Relaxed crystal structures

TiNi5Al2 (Cmmm), relaxed in r2SCAN:
{"group": "Cmmm", "cell": {"a": 7.273, "b": 6.756, "c": 3.827}, "sites": [["Ni", "2a", 0, 0, 0], ["Ni", "4e", 0.25, 0.25, 0], ["Ni", "4j", 0, 0.2815, 0.5], ["Ti", "2b", 0.5, 0, 0], ["Al", "4h", 0.2116, 0, 0.5]]}

TiNi4IrAl2 (I4/mmm), relaxed in r2SCAN:
{"group": "I4/mmm", "cell": {"a": 3.776, "c": 13.516}, "sites": [["Ti", "2a", 0, 0, 0], ["Ir", "2b", 0, 0, 0.5], ["Ni", "8g", 0, 0.5, 0.1351], ["Al", "4e", 0, 0, 0.2514]]}

TiNi4PtAl2 (I4/mmm), relaxed in r2SCAN:
{"group": "I4/mmm", "cell": {"a": 3.813, "c": 13.428}, "sites": [["Ti", "2a", 0, 0, 0], ["Pt", "2b", 0, 0, 0.5], ["Ni", "8g", 0, 0.5, 0.1339], ["Al", "4e", 0, 0, 0.2513]]}

TiNi3PtAl (I4/mmm), relaxed in r2SCAN:
{"group": "I4/mmm", "cell": {"a": 3.743, "c": 21.191}, "sites": [["Ni", "4c", 0, 0.5, 0], ["Ti", "4e", 0, 0, 0.0875], ["Pt", "4e", 0, 0, 0.4146], ["Ni", "8g", 0, 0.5, 0.1729], ["Al", "4e", 0, 0, 0.2508]]}

TiRh4Al (I4/mmm), relaxed in r2SCAN:
{"group": "I4/mmm", "cell": {"a": 3.938, "c": 21.294}, "sites": [["Rh", "4c", 0, 0.5, 0], ["Ti", "4e", 0, 0, 0.0862], ["Rh", "4e", 0, 0, 0.4124], ["Rh", "8g", 0, 0.5, 0.1747], ["Al", "4e", 0, 0, 0.2495]]}

TiRh4Al (P4/mmm), relaxed in r2SCAN:
{"group": "P4/mmm", "cell": {"a": 3.92, "c": 10.745}, "sites": [["Rh", "2f", 0, 0.5, 0], ["Ti", "2g", 0, 0, 0.1748], ["Rh", "2h", 0.5, 0.5, 0.1726], ["Rh", "4i", 0, 0.5, 0.3478], ["Al", "1b", 0, 0, 0.5], ["Al", "1d", 0.5, 0.5, 0.5]]}

TiRh3IrAl (P4/mmm), relaxed in r2SCAN:
{"group": "P4/mmm", "cell": {"a": 3.925, "c": 10.754}, "sites": [["Ir", "2f", 0, 0.5, 0], ["Ti", "2g", 0, 0, 0.1745], ["Rh", "2h", 0.5, 0.5, 0.1734], ["Rh", "4i", 0, 0.5, 0.3486], ["Al", "1b", 0, 0, 0.5], ["Al", "1d", 0.5, 0.5, 0.5]]}

Ti2AlSi2 (Pmmn), relaxed in r2SCAN:
{"group": "Pmmn", "origin": 2, "cell": {"a": 3.637, "b": 3.616, "c": 11.307}, "sites": [["Al", "2b", 0.25, 0.75, 0.0015], ["Ti", "2a", 0.25, 0.25, 0.1885], ["Si", "2a", 0.25, 0.25, 0.7866], ["Si", "2b", 0.25, 0.75, 0.6368], ["Ti", "2b", 0.25, 0.75, 0.4104]]}

Ti2Ni8IrPtAl4 (P4/mmm), relaxed in r2SCAN:
{"group": "P4/mmm", "cell": {"a": 3.795, "c": 13.467}, "sites": [["Ti", "1a", 0, 0, 0], ["Pt", "1c", 0.5, 0.5, 0], ["Ti", "1d", 0.5, 0.5, 0.5], ["Ir", "1b", 0, 0, 0.5], ["Ni", "4i", 0, 0.5, 0.1348], ["Ni", "4i", 0, 0.5, 0.3657], ["Al", "2g", 0, 0, 0.2528], ["Al", "2h", 0.5, 0.5, 0.2501]]}

Ti2Ni8IrPtAl4 (P4/mmm), relaxed in PBEsol:
{"group": "P4/mmm", "cell": {"a": 3.783, "c": 13.455}, "sites": [["Ti", "1a", 0, 0, 0], ["Pt", "1c", 0.5, 0.5, 0], ["Ti", "1d", 0.5, 0.5, 0.5], ["Ir", "1b", 0, 0, 0.5], ["Ni", "4i", 0, 0.5, 0.1339], ["Ni", "4i", 0, 0.5, 0.3666], ["Al", "2g", 0, 0, 0.2528], ["Al", "2h", 0.5, 0.5, 0.25]]}

Ti2Ni8IrPtAl4 (Pmmm), relaxed in r2SCAN:
{"group": "Pmmm", "cell": {"a": 3.837, "b": 3.84, "c": 13.315}, "sites": [["Ir", "1a", 0, 0, 0], ["Pt", "1f", 0.5, 0.5, 0], ["Al", "2r", 0, 0.5, 0.133], ["Al", "2s", 0.5, 0, 0.1352], ["Ni", "2q", 0, 0, 0.2524], ["Ni", "2t", 0.5, 0.5, 0.2534], ["Ti", "2r", 0, 0.5, 0.3752], ["Ni", "2s", 0.5, 0, 0.3785], ["Ni", "1c", 0, 0, 0.5], ["Ni", "1h", 0.5, 0.5, 0.5]]}

Ti2Ni8IrPtAl4 (Cmm2), relaxed in r2SCAN:
{"group": "Cmm2", "cell": {"a": 7.916, "b": 7.926, "c": 6.329}, "sites": [["Ir", "2a", 0, 0, 0.005], ["Ni", "2a", 0, 0, 0.486], ["Ni", "2b", 0, 0.5, -0.0121], ["Pt", "2b", 0, 0.5, 0.4989], ["Ni", "4c", 0.25, 0.25, -0.0054], ["Ni", "4c", 0.25, 0.25, 0.4968], ["Al", "4d", 0.2547, 0, 0.2437], ["Al", "4e", 0, 0.2501, 0.7472], ["Ti", "4d", 0.2436, 0, 0.7479], ["Ni", "4e", 0, 0.2529, 0.2436]]}
